Relaxed point defects in SrTa2O4 (Pmmn)

Each is one defect in a periodic cell, named by the atoms that it adds and removes. Nearby atoms may have rearranged, and its site needn't be the most stable one. Unless it was free, the lattice is the bulk crystal's, which may come from another functional.

One Sr vacancy (O64Sr15Ta32, charge -2), loosely relaxed in r2SCAN:
111
Lattice="-5.8483 0 10.126 -5.8483 0 -10.126 0 -12.6081 0" pbc="T T T"
O -5.852 -10.712 -10.103
Ta -5.843 -9.463 -8.402
O -7.307 -8.154 -7.566
O -4.385 -10.711 -7.547
O -4.386 -8.148 -7.533
Ta -5.831 -3.164 -6.801
Sr -7.216 -0.06 -6.158
Sr -7.304 -6.25 -6.066
Ta -7.308 -9.459 -5.878
Ta -4.385 -9.459 -5.891
O -8.754 -10.806 -5.051
O -5.838 -4.496 -5.084
O -5.829 -1.817 -5.089
O -2.942 -1.816 -5.089
O -5.858 -10.798 -5.036
O -2.913 -10.799 -5.036
O -8.761 -8.122 -5.043
O -5.862 -8.117 -5.034
O -2.908 -8.117 -5.034
Ta -4.385 -3.155 -4.254
Ta -7.311 -3.142 -4.245
Sr -4.386 -6.364 -4.054
Sr -4.386 -12.55 -4.017
Ta -8.761 -9.464 -3.339
Ta -5.858 -9.46 -3.335
Ta -2.912 -9.46 -3.336
O -7.305 -4.457 -2.601
O -4.387 -4.447 -2.56
O -4.386 -1.859 -2.561
O -7.321 -1.847 -2.564
O -10.234 -10.759 -2.483
O -7.313 -10.759 -2.488
O -1.458 -10.759 -2.488
O -4.385 -10.744 -2.473
O -10.233 -8.158 -2.488
O -7.309 -8.151 -2.516
O -4.385 -8.155 -2.477
O -1.462 -8.152 -2.515
Ta -8.784 -3.174 -1.73
Ta -5.846 -3.145 -1.729
Ta -2.927 -3.145 -1.729
Sr -7.307 -6.244 -1.016
Sr -1.464 -6.244 -1.015
Sr -7.571 -0.041 -0.863
Sr -1.2 -0.041 -0.863
Ta -4.385 -9.452 -0.819
Ta -10.235 -9.448 -0.813
Ta -7.311 -9.441 -0.812
Ta -1.458 -9.442 -0.811
O -5.87 -10.788 0.023
O -2.901 -10.787 0.023
O -8.767 -10.711 0.022
O -8.755 -8.099 0.019
O -5.854 -8.104 0.02
O -2.916 -8.104 0.02
O -0.015 -8.098 0.021
O -11.676 -4.517 -0.025
O -8.793 -4.516 -0.025
O -5.828 -4.5 -0.034
O -2.945 -4.5 -0.034
O -8.775 -1.913 -0.039
O -5.859 -1.813 -0.031
O -2.912 -1.814 -0.031
Ta -7.315 -3.18 0.81
Ta -1.457 -3.18 0.811
Ta -10.235 -3.138 0.818
Ta -4.386 -3.149 0.803
Sr -4.385 -12.55 0.938
Sr -10.233 -6.367 1.003
Sr -4.386 -6.36 1.011
Ta -8.776 -9.461 1.724
Ta -5.858 -9.449 1.72
Ta -2.912 -9.449 1.72
O -7.298 -10.741 2.549
O -1.473 -10.741 2.55
O -10.234 -4.469 2.501
O -7.299 -4.467 2.478
O -4.387 -4.451 2.501
O -1.474 -4.468 2.478
O -10.234 -1.903 2.513
O -7.306 -1.884 2.461
O -1.466 -1.883 2.461
O -4.386 -1.849 2.488
O -4.385 -10.758 2.569
O -7.31 -8.154 2.561
O -4.385 -8.154 2.59
Ta -8.789 -3.164 3.328
Ta -5.839 -3.153 3.33
Ta -2.933 -3.153 3.328
Sr -7.402 -0.06 3.968
Sr -7.315 -6.25 4.06
Ta -7.311 -9.459 4.249
Ta -4.385 -9.466 4.238
O -8.783 -4.496 5.043
O -5.836 -4.489 5.032
O -2.937 -4.489 5.032
O -5.847 -1.802 5.022
O -2.924 -1.803 5.022
O -5.865 -10.806 5.076
O -5.858 -8.122 5.084
Ta -7.31 -3.142 5.879
Ta -4.387 -3.146 5.863
Sr -4.385 -12.554 6.039
Sr -4.385 -6.368 6.057
Ta -5.858 -9.464 6.788
O -7.316 -4.456 7.524
O -4.386 -4.463 7.542
O -4.386 -1.861 7.562
O -7.299 -1.847 7.562
Ta -5.836 -3.174 8.397
O -5.846 -1.913 10.087

One Ta vacancy (O64Sr16Ta31, charge +1), loosely relaxed in r2SCAN:
111
Lattice="-5.8483 0 10.126 -5.8483 0 -10.126 0 -12.6081 0" pbc="T T T"
Ta -5.848 -9.457 -8.425
O -7.21 -4.407 -7.68
O -7.209 -1.9 -7.68
O -4.388 -10.769 -7.586
O -4.387 -8.145 -7.586
O -4.389 -4.457 -7.375
O -4.39 -1.85 -7.376
Ta -5.778 -3.153 -6.683
Sr -7.308 -6.268 -6.104
Sr -7.307 -0.038 -6.104
Ta -7.312 -9.457 -5.898
Ta -4.387 -9.457 -5.921
O -8.763 -10.8 -5.053
O -5.865 -10.796 -5.062
O -8.763 -8.114 -5.053
O -5.864 -8.117 -5.061
O -5.858 -4.47 -5.035
O -2.919 -4.468 -5.037
O -5.857 -1.836 -5.035
O -2.918 -1.837 -5.036
Ta -7.332 -3.153 -4.235
Ta -4.389 -3.153 -4.183
Sr -4.388 -12.527 -4.078
Sr -4.388 -6.387 -4.078
Ta -8.768 -9.457 -3.352
Ta -5.857 -9.457 -3.358
Ta -2.918 -9.457 -3.358
O -7.303 -4.43 -2.577
O -7.303 -1.876 -2.577
O -10.236 -10.751 -2.489
O -7.312 -10.752 -2.532
O -4.387 -10.757 -2.493
O -1.463 -10.752 -2.532
O -10.236 -8.163 -2.489
O -7.312 -8.162 -2.532
O -4.388 -8.157 -2.493
O -1.463 -8.162 -2.532
O -4.388 -4.473 -2.535
O -10.237 -4.413 -2.455
O -10.237 -1.893 -2.455
O -4.388 -1.833 -2.535
Ta -8.694 -3.153 -1.691
Ta -5.818 -3.153 -1.723
Ta -2.957 -3.153 -1.721
Sr -7.278 -6.291 -1.025
Sr -1.498 -6.291 -1.025
Sr -7.277 -0.014 -1.025
Sr -1.497 -0.015 -1.025
Ta -10.236 -9.457 -0.828
Ta -7.318 -9.457 -0.83
Ta -4.387 -9.457 -0.837
Ta -1.457 -9.457 -0.83
O -8.636 -4.461 -0.1
O -0.142 -4.462 -0.099
O -8.635 -1.844 -0.1
O -0.14 -1.845 -0.099
O -8.769 -10.801 0.01
O -5.857 -10.793 0.012
O -2.918 -10.793 0.012
O -0.006 -10.801 0.011
O -8.769 -8.113 0.011
O -5.857 -8.121 0.012
O -2.918 -8.121 0.012
O -0.006 -8.113 0.011
O -5.824 -4.466 -0.011
O -2.954 -4.465 -0.011
O -5.823 -1.84 -0.011
O -2.953 -1.841 -0.011
Ta -7.286 -3.153 0.749
Ta -1.489 -3.153 0.75
Ta -4.388 -3.153 0.847
Sr -4.388 -12.527 1.018
Sr -4.388 -6.387 1.018
Sr -10.237 -6.122 0.998
Sr -10.237 -0.184 0.999
Ta -8.776 -9.457 1.701
Ta -5.858 -9.457 1.712
Ta -2.917 -9.457 1.712
O -7.417 -4.406 2.446
O -7.417 -1.9 2.446
O -7.307 -10.755 2.536
O -1.467 -10.754 2.536
O -7.307 -8.16 2.536
O -1.467 -8.159 2.536
O -4.389 -4.448 2.528
O -4.388 -1.858 2.528
O -4.387 -10.755 2.579
O -4.388 -8.159 2.579
Ta -5.869 -3.153 3.335
Ta -2.908 -3.153 3.336
Ta -8.847 -3.153 3.442
Sr -7.316 -6.268 4.021
Sr -7.316 -0.038 4.021
Ta -7.312 -9.457 4.228
Ta -4.387 -9.457 4.23
O -5.834 -4.482 5.041
O -2.944 -4.482 5.041
O -5.833 -1.824 5.041
O -2.943 -1.824 5.041
O -8.759 -10.797 5.064
O -5.86 -10.8 5.073
O -8.759 -8.117 5.064
O -5.86 -8.115 5.073
Ta -7.292 -3.153 5.891
Ta -4.388 -3.153 5.913
Sr -4.388 -12.543 6.096
Sr -4.389 -6.371 6.097
Ta -5.856 -9.457 6.774
O -7.321 -4.428 7.549
O -7.321 -1.877 7.549
Ta -5.93 -3.153 8.434

One Ta vacancy (O64Sr16Ta31, charge -1), loosely relaxed in r2SCAN:
111
Lattice="-5.8483 0 10.126 -5.8483 0 -10.126 0 -12.6081 0" pbc="T T T"
Ta -5.848 -9.457 -8.427
O -7.315 -10.753 -7.583
O -4.388 -10.766 -7.591
O -7.315 -8.161 -7.583
O -4.387 -8.148 -7.591
O -4.388 -4.451 -7.429
O -4.387 -1.855 -7.429
Ta -5.797 -3.153 -6.768
Sr -7.303 -6.243 -6.092
Sr -7.303 -0.063 -6.092
Ta -7.313 -9.457 -5.893
Ta -4.388 -9.457 -5.921
O -5.862 -10.794 -5.06
O -5.862 -8.12 -5.06
O -5.858 -4.491 -5.05
O -5.857 -1.814 -5.05
O -8.766 -10.8 -5.05
O -8.766 -8.114 -5.05
O -2.92 -4.49 -5.049
O -2.919 -1.815 -5.049
Ta -7.311 -3.153 -4.24
Ta -4.388 -3.153 -4.227
Sr -4.389 -12.551 -4.086
Sr -4.389 -6.363 -4.086
Ta -8.765 -9.457 -3.351
Ta -5.858 -9.457 -3.357
Ta -2.917 -9.457 -3.357
O -4.388 -4.467 -2.55
O -7.286 -4.439 -2.583
O -7.286 -1.867 -2.583
O -4.388 -1.839 -2.55
O -7.311 -10.752 -2.527
O -4.388 -10.757 -2.497
O -1.464 -10.753 -2.527
O -10.236 -10.749 -2.49
O -10.236 -8.165 -2.49
O -7.311 -8.161 -2.527
O -4.387 -8.157 -2.497
O -1.464 -8.161 -2.527
O -10.236 -4.416 -2.46
O -10.236 -1.89 -2.459
Ta -8.681 -3.153 -1.685
Ta -5.819 -3.153 -1.713
Ta -2.957 -3.153 -1.71
Sr -7.266 -6.266 -1.019
Sr -1.508 -6.265 -1.018
Sr -7.265 -0.04 -1.02
Sr -1.507 -0.041 -1.018
Ta -10.236 -9.457 -0.823
Ta -7.316 -9.457 -0.826
Ta -4.387 -9.457 -0.835
Ta -1.458 -9.457 -0.826
O -8.645 -4.486 -0.123
O -0.127 -4.483 -0.12
O -8.645 -1.819 -0.123
O -0.126 -1.824 -0.12
O -8.767 -10.797 0.009
O -5.854 -10.791 0.015
O -2.921 -10.792 0.014
O -0.008 -10.798 0.009
O -8.767 -8.117 0.009
O -5.854 -8.122 0.015
O -2.921 -8.123 0.014
O -0.008 -8.117 0.009
O -5.822 -4.485 -0.009
O -2.955 -4.49 -0.008
O -5.821 -1.82 -0.009
O -2.955 -1.815 -0.008
Ta -7.319 -3.153 0.813
Ta -4.387 -3.153 0.837
Ta -1.453 -3.153 0.812
Sr -4.388 -12.556 1.027
Sr -4.388 -6.358 1.027
Sr -10.235 -6.053 0.971
Sr -10.235 -0.253 0.971
Ta -8.776 -9.457 1.7
Ta -5.859 -9.457 1.714
Ta -2.916 -9.457 1.714
O -7.309 -10.753 2.543
O -7.308 -8.161 2.543
O -4.39 -4.452 2.533
O -7.324 -4.444 2.468
O -1.458 -4.445 2.47
O -7.323 -1.862 2.468
O -4.39 -1.854 2.533
O -1.457 -1.861 2.47
O -4.388 -10.753 2.579
O -4.387 -8.161 2.579
Ta -8.833 -3.153 3.364
Ta -5.852 -3.153 3.353
Ta -2.927 -3.153 3.354
Sr -7.322 -6.242 4.034
Sr -7.322 -0.064 4.034
Ta -7.311 -9.457 4.233
Ta -4.388 -9.457 4.234
O -8.763 -10.795 5.066
O -5.859 -10.8 5.076
O -8.762 -8.119 5.066
O -5.858 -8.114 5.077
O -5.837 -4.491 5.064
O -2.941 -4.49 5.063
O -5.836 -1.815 5.064
O -2.941 -1.815 5.063
Ta -7.313 -3.153 5.886
Ta -4.388 -3.153 5.926
Sr -4.389 -12.565 6.104
Sr -4.388 -6.349 6.104
Ta -5.859 -9.457 6.776
O -7.338 -4.437 7.543
O -7.338 -1.869 7.543
Ta -5.944 -3.153 8.444

One Ta vacancy (O64Sr16Ta31, charge -3), loosely relaxed in r2SCAN:
111
Lattice="-5.8483 0 10.126 -5.8483 0 -10.126 0 -12.6081 0" pbc="T T T"
Ta -5.847 -9.457 -8.428
O -7.315 -10.754 -7.58
O -4.388 -10.761 -7.591
O -7.314 -8.161 -7.58
O -4.388 -8.153 -7.591
O -4.388 -4.495 -7.373
O -4.387 -1.81 -7.372
Ta -5.809 -3.153 -6.778
Sr -7.285 -6.221 -6.084
Sr -7.285 -0.085 -6.083
Ta -7.309 -9.457 -5.894
Ta -4.387 -9.457 -5.919
O -8.763 -10.796 -5.055
O -5.859 -10.793 -5.056
O -8.762 -8.118 -5.055
O -5.858 -8.12 -5.056
O -5.857 -4.499 -5.036
O -2.919 -4.498 -5.036
O -5.857 -1.807 -5.036
O -2.919 -1.808 -5.036
Ta -7.316 -3.153 -4.223
Ta -4.388 -3.153 -4.223
Sr -4.388 -12.576 -4.075
Sr -4.388 -6.338 -4.075
Ta -8.766 -9.457 -3.353
Ta -5.856 -9.457 -3.356
Ta -2.919 -9.457 -3.356
O -7.303 -4.459 -2.588
O -7.302 -1.847 -2.589
O -10.236 -10.751 -2.499
O -7.311 -10.751 -2.525
O -4.388 -10.757 -2.497
O -1.464 -10.751 -2.525
O -10.236 -8.163 -2.498
O -7.311 -8.162 -2.525
O -4.387 -8.157 -2.497
O -1.464 -8.163 -2.525
O -4.39 -4.464 -2.54
O -4.389 -1.841 -2.54
Ta -8.783 -3.153 -1.675
Ta -5.843 -3.153 -1.709
Ta -2.934 -3.153 -1.71
Sr -7.286 -6.234 -1.018
Sr -1.491 -6.234 -1.019
Sr -7.286 -0.072 -1.019
Sr -1.49 -0.072 -1.018
Ta -10.236 -9.457 -0.826
Ta -7.319 -9.457 -0.824
Ta -4.388 -9.457 -0.835
Ta -1.457 -9.457 -0.824
O -8.659 -4.497 -0.086
O -0.118 -4.493 -0.087
O -8.659 -1.809 -0.086
O -0.118 -1.812 -0.087
O -8.77 -10.792 0.008
O -5.856 -10.79 0.013
O -2.922 -10.791 0.013
O -0.006 -10.792 0.008
O -8.77 -8.122 0.008
O -5.855 -8.123 0.014
O -2.921 -8.124 0.013
O -0.005 -8.122 0.009
O -5.82 -4.503 -0.014
O -2.958 -4.505 -0.014
O -5.82 -1.803 -0.014
O -2.958 -1.8 -0.014
Ta -7.352 -3.153 0.815
Ta -4.389 -3.153 0.824
Ta -1.426 -3.153 0.813
Sr -4.39 -12.576 1.015
Sr -4.389 -6.338 1.015
Sr -10.237 -5.978 0.986
Sr -10.238 -0.329 0.986
Ta -8.777 -9.457 1.698
Ta -5.861 -9.457 1.712
Ta -2.914 -9.457 1.712
O -7.309 -10.754 2.546
O -7.309 -8.16 2.546
O -7.305 -4.457 2.484
O -4.388 -4.455 2.52
O -1.468 -4.457 2.484
O -4.387 -1.851 2.52
O -7.305 -1.849 2.484
O -1.467 -1.849 2.484
O -4.388 -10.753 2.573
O -4.387 -8.161 2.573
Ta -8.811 -3.153 3.347
Ta -5.849 -3.153 3.343
Ta -2.925 -3.153 3.342
Sr -7.339 -6.22 4.043
Sr -7.339 -0.085 4.043
Ta -7.314 -9.457 4.232
Ta -4.388 -9.457 4.23
O -5.836 -4.501 5.048
O -2.94 -4.502 5.047
O -5.836 -1.805 5.048
O -2.939 -1.804 5.047
O -8.766 -10.793 5.069
O -5.862 -10.797 5.071
O -8.765 -8.121 5.069
O -5.861 -8.117 5.072
Ta -7.309 -3.153 5.902
Ta -4.387 -3.153 5.899
Sr -4.388 -12.574 6.071
Sr -4.387 -6.34 6.071
Ta -5.858 -9.457 6.773
O -7.324 -4.462 7.536
O -7.324 -1.844 7.536
O -4.387 -4.462 7.58
O -4.386 -1.843 7.58
Ta -5.842 -3.153 8.449

One Ta vacancy (O64Sr16Ta31, charge -2, atomic moments summing to 0.7 μB), loosely relaxed in r2SCAN:
111
Lattice="-5.8483 0 10.126 -5.8483 0 -10.126 0 -12.6081 0" pbc="T T T"
Ta -5.847 -9.457 -8.429
O -4.388 -10.764 -7.594
O -4.387 -8.15 -7.594
O -4.384 -4.517 -7.341
O -4.384 -1.789 -7.341
Ta -5.804 -3.153 -6.748
Sr -7.287 -6.233 -6.085
Sr -7.287 -0.073 -6.085
Ta -7.311 -9.457 -5.901
Ta -4.387 -9.457 -5.924
O -8.763 -10.797 -5.058
O -5.86 -10.793 -5.061
O -8.762 -8.117 -5.058
O -5.859 -8.121 -5.061
O -5.856 -4.491 -5.028
O -2.922 -4.488 -5.031
O -5.856 -1.815 -5.028
O -2.921 -1.818 -5.03
Ta -7.319 -3.153 -4.222
Ta -4.388 -3.153 -4.206
Sr -4.387 -12.566 -4.077
Sr -4.386 -6.348 -4.077
Ta -8.768 -9.457 -3.355
Ta -5.856 -9.457 -3.359
Ta -2.92 -9.457 -3.359
O -7.305 -4.45 -2.582
O -7.304 -1.856 -2.582
O -10.237 -10.752 -2.5
O -7.313 -10.752 -2.533
O -4.389 -10.756 -2.499
O -1.464 -10.752 -2.532
O -10.236 -8.162 -2.5
O -7.312 -8.162 -2.533
O -4.388 -8.158 -2.499
O -1.464 -8.162 -2.532
O -10.232 -4.455 -2.532
O -4.39 -4.47 -2.532
O -10.232 -1.851 -2.531
O -4.39 -1.836 -2.532
Ta -8.767 -3.153 -1.678
Ta -5.838 -3.153 -1.71
Ta -2.939 -3.153 -1.711
Sr -7.285 -6.247 -1.023
Sr -1.489 -6.248 -1.021
Sr -7.285 -0.059 -1.023
Sr -1.489 -0.058 -1.021
Ta -10.236 -9.457 -0.831
Ta -7.318 -9.457 -0.833
Ta -4.387 -9.457 -0.839
Ta -1.458 -9.457 -0.833
O -8.653 -4.497 -0.087
O -0.12 -4.486 -0.088
O -8.653 -1.809 -0.086
O -0.119 -1.82 -0.088
O -8.77 -10.794 0.006
O -5.856 -10.791 0.01
O -2.92 -10.791 0.01
O -0.006 -10.794 0.006
O -8.77 -8.12 0.006
O -5.856 -8.123 0.01
O -2.919 -8.124 0.01
O -0.005 -8.12 0.006
O -5.826 -4.49 -0.012
O -2.954 -4.495 -0.012
O -5.825 -1.816 -0.012
O -2.954 -1.811 -0.012
Ta -7.343 -3.153 0.797
Ta -4.388 -3.153 0.833
Ta -1.433 -3.153 0.799
Sr -4.389 -12.566 1.008
Sr -4.388 -6.348 1.008
Sr -10.234 -6.025 1.003
Sr -10.234 -0.281 1.003
Ta -8.777 -9.457 1.697
Ta -5.858 -9.457 1.71
Ta -2.917 -9.457 1.711
O -7.308 -10.755 2.538
O -1.467 -10.755 2.539
O -7.308 -8.159 2.538
O -1.467 -8.159 2.539
O -4.391 -4.455 2.524
O -7.337 -4.445 2.479
O -1.441 -4.447 2.482
O -7.337 -1.861 2.479
O -4.39 -1.851 2.524
O -1.44 -1.859 2.482
O -4.388 -10.755 2.572
O -4.388 -8.159 2.572
Ta -5.856 -3.153 3.341
Ta -2.919 -3.153 3.341
Ta -8.822 -3.153 3.377
Sr -7.337 -6.232 4.037
Sr -7.336 -0.073 4.037
Ta -7.312 -9.457 4.225
Ta -4.387 -9.457 4.226
O -5.839 -4.497 5.044
O -2.938 -4.497 5.045
O -5.839 -1.809 5.044
O -2.938 -1.808 5.045
O -8.764 -10.793 5.063
O -5.862 -10.797 5.068
O -8.763 -8.121 5.064
O -5.862 -8.117 5.068
Ta -7.305 -3.153 5.904
Ta -4.387 -3.153 5.9
Sr -4.39 -12.57 6.072
Sr -4.389 -6.344 6.072
Ta -5.856 -9.457 6.771
O -7.321 -4.453 7.543
O -7.321 -1.853 7.543
Ta -5.857 -3.153 8.45

One O vacancy (O63Sr16Ta32, charge -2, atomic moments summing to 1.1 μB), loosely relaxed in r2SCAN:
111
Lattice="-5.8483 0 10.126 -5.8483 0 -10.126 0 -12.6081 0" pbc="T T T"
Ta -5.883 -9.437 -8.394
O -4.38 -8.167 -7.526
Ta -5.842 -3.176 -6.794
Sr -7.316 -6.263 -6.063
Sr -7.236 -0.029 -6.103
Ta -4.382 -9.555 -5.937
Ta -7.315 -9.452 -5.886
O -5.866 -8.126 -5.061
O -5.841 -4.506 -5.085
O -5.838 -1.85 -5.089
O -8.765 -10.795 -5.041
O -5.898 -10.793 -4.998
O -8.766 -8.111 -5.031
Ta -4.386 -3.17 -4.251
Ta -7.312 -3.158 -4.245
Sr -4.385 -12.543 -4.112
Sr -4.388 -6.396 -4.094
Ta -8.767 -9.457 -3.331
Ta -5.855 -9.45 -3.348
Ta -2.915 -9.449 -3.347
O -7.315 -4.451 -2.587
O -4.386 -4.462 -2.559
O -7.309 -1.853 -2.586
O -4.386 -1.864 -2.571
O -10.234 -10.763 -2.473
O -7.312 -10.752 -2.507
O -1.459 -10.75 -2.506
O -4.385 -10.748 -2.485
O -10.233 -8.161 -2.473
O -7.313 -8.148 -2.52
O -4.386 -8.145 -2.489
O -1.457 -8.146 -2.52
Ta -5.843 -3.152 -1.733
Ta -2.929 -3.151 -1.733
Ta -8.781 -3.149 -1.731
Sr -7.307 -6.256 -1.015
Sr -1.462 -6.255 -1.013
Sr -7.366 -0.038 -0.991
Sr -1.406 -0.037 -0.99
Ta -10.234 -9.46 -0.793
Ta -7.309 -9.445 -0.819
Ta -4.385 -9.445 -0.833
Ta -1.463 -9.444 -0.819
O -8.746 -10.788 0.045
O -5.856 -10.784 0.017
O -2.917 -10.784 0.017
O -0.027 -10.783 0.041
O -8.761 -8.088 -0.012
O -5.856 -8.098 0.009
O -2.916 -8.098 0.01
O -0.007 -8.087 -0.012
O -8.786 -4.491 -0.031
O -5.834 -4.488 -0.03
O -2.938 -4.487 -0.03
O -11.679 -1.823 -0.014
O -8.787 -1.825 -0.014
O -5.84 -1.811 -0.029
O -2.931 -1.81 -0.029
Ta -10.234 -3.156 0.811
Ta -7.312 -3.157 0.816
Ta -1.46 -3.156 0.816
Ta -4.386 -3.147 0.808
Sr -4.387 -12.528 1.001
Sr -10.232 -6.396 1.011
Sr -4.385 -6.366 1.007
Sr -10.24 -12.407 1.305
Ta -8.733 -9.441 1.733
Ta -5.842 -9.434 1.72
Ta -2.93 -9.434 1.721
O -7.251 -10.74 2.543
O -1.516 -10.739 2.542
O -10.235 -4.474 2.499
O -7.302 -4.463 2.473
O -1.471 -4.462 2.473
O -4.386 -4.448 2.501
O -10.234 -1.914 2.506
O -7.316 -1.869 2.475
O -4.385 -1.852 2.499
O -1.456 -1.868 2.476
O -4.385 -10.743 2.584
O -7.274 -8.129 2.568
O -4.386 -8.131 2.598
O -1.499 -8.129 2.571
Ta -8.778 -3.177 3.332
Ta -5.842 -3.153 3.331
Ta -2.93 -3.153 3.331
Sr -7.387 -0.028 4.02
Sr -7.304 -6.264 4.063
Ta -7.301 -9.452 4.243
Ta -4.385 -9.449 4.246
O -8.781 -4.507 5.041
O -5.831 -4.49 5.037
O -2.942 -4.49 5.037
O -8.783 -1.851 5.036
O -5.845 -1.816 5.03
O -2.927 -1.817 5.03
O -8.717 -10.791 5.133
O -5.855 -10.795 5.086
O -8.755 -8.126 5.066
O -5.852 -8.108 5.096
Ta -7.31 -3.158 5.881
Ta -4.386 -3.149 5.871
Sr -4.387 -12.54 6.044
Sr -4.385 -6.372 6.087
Ta -5.852 -9.456 6.794
O -7.306 -4.451 7.54
O -7.31 -1.851 7.54
O -4.387 -4.446 7.565
O -4.385 -1.852 7.56
Ta -5.839 -3.148 8.396
O -5.835 -4.491 10.095

One O vacancy (O63Sr16Ta32, charge -1, atomic moments summing to 0.5 μB), loosely relaxed in r2SCAN:
111
Lattice="-5.8483 0 10.126 -5.8483 0 -10.126 0 -12.6081 0" pbc="T T T"
O -5.86 -10.782 -10.082
Ta -5.837 -9.437 -8.409
O -7.299 -10.739 -7.585
O -7.313 -8.15 -7.556
O -4.385 -8.135 -7.527
Ta -5.84 -3.171 -6.795
Sr -7.313 -6.252 -6.071
Sr -7.247 -0.044 -6.096
Ta -7.301 -9.459 -5.878
Ta -4.385 -9.498 -5.904
O -5.839 -4.502 -5.088
O -5.838 -1.841 -5.091
O -8.758 -10.791 -5.044
O -5.877 -10.78 -5
O -2.894 -10.779 -5
O -8.76 -8.122 -5.038
O -5.86 -8.126 -5.049
Ta -4.386 -3.163 -4.255
Ta -7.311 -3.157 -4.248
Sr -4.388 -12.547 -4.097
Sr -4.387 -6.377 -4.071
Ta -8.764 -9.457 -3.335
Ta -5.858 -9.448 -3.33
Ta -2.914 -9.448 -3.33
O -4.386 -4.455 -2.561
O -7.314 -4.449 -2.589
O -7.311 -1.853 -2.589
O -4.386 -1.859 -2.572
O -10.234 -10.76 -2.481
O -7.312 -10.749 -2.5
O -4.385 -10.746 -2.476
O -1.459 -10.749 -2.499
O -10.233 -8.159 -2.48
O -7.315 -8.152 -2.506
O -1.456 -8.152 -2.506
O -4.386 -8.149 -2.474
Ta -8.783 -3.147 -1.731
Ta -5.84 -3.149 -1.734
Ta -2.932 -3.149 -1.734
Sr -7.308 -6.246 -1.009
Sr -1.463 -6.245 -1.01
Sr -7.35 -0.048 -1.001
Sr -1.42 -0.048 -1.001
Ta -10.234 -9.457 -0.817
Ta -7.31 -9.45 -0.81
Ta -4.386 -9.45 -0.818
Ta -1.462 -9.45 -0.81
O -8.761 -10.784 0.044
O -5.86 -10.787 0.028
O -2.912 -10.787 0.027
O -8.762 -8.102 0.015
O -5.861 -8.108 0.026
O -2.911 -8.108 0.026
O -0.009 -8.1 0.012
O -8.786 -4.489 -0.033
O -5.835 -4.485 -0.031
O -2.937 -4.485 -0.031
O -11.678 -1.816 -0.018
O -8.789 -1.816 -0.018
O -5.841 -1.811 -0.032
O -2.93 -1.81 -0.031
Ta -10.234 -3.157 0.807
Ta -7.313 -3.153 0.814
Ta -1.459 -3.153 0.813
Ta -4.386 -3.146 0.805
Sr -4.387 -12.542 0.997
Sr -10.233 -6.37 1.004
Sr -4.386 -6.362 1.009
Sr -10.233 -12.484 1.207
Ta -8.783 -9.442 1.719
Ta -5.859 -9.449 1.728
Ta -2.912 -9.449 1.727
O -7.317 -10.74 2.543
O -10.235 -4.467 2.497
O -7.303 -4.458 2.47
O -1.469 -4.458 2.469
O -4.386 -4.446 2.499
O -10.234 -1.902 2.503
O -7.316 -1.864 2.474
O -4.385 -1.852 2.497
O -1.456 -1.865 2.474
O -4.385 -10.749 2.582
O -7.307 -8.151 2.57
O -4.386 -8.152 2.591
Ta -8.781 -3.171 3.331
Ta -5.84 -3.151 3.33
Ta -2.931 -3.151 3.33
Sr -7.372 -0.044 4.034
Sr -7.307 -6.252 4.057
Ta -7.317 -9.459 4.249
Ta -4.385 -9.457 4.242
O -8.782 -4.502 5.039
O -5.832 -4.49 5.034
O -2.94 -4.49 5.034
O -8.782 -1.84 5.035
O -5.843 -1.815 5.028
O -2.927 -1.817 5.028
O -5.861 -10.791 5.083
O -8.759 -8.127 5.078
O -5.859 -8.123 5.089
Ta -7.309 -3.156 5.878
Ta -4.386 -3.148 5.866
Sr -4.385 -12.548 6.045
Sr -4.385 -6.367 6.072
Ta -5.855 -9.457 6.791
O -7.306 -4.448 7.537
O -7.309 -1.852 7.537
O -4.386 -4.446 7.56
O -4.385 -1.852 7.557
Ta -5.837 -3.147 8.395
O -5.835 -4.489 10.093
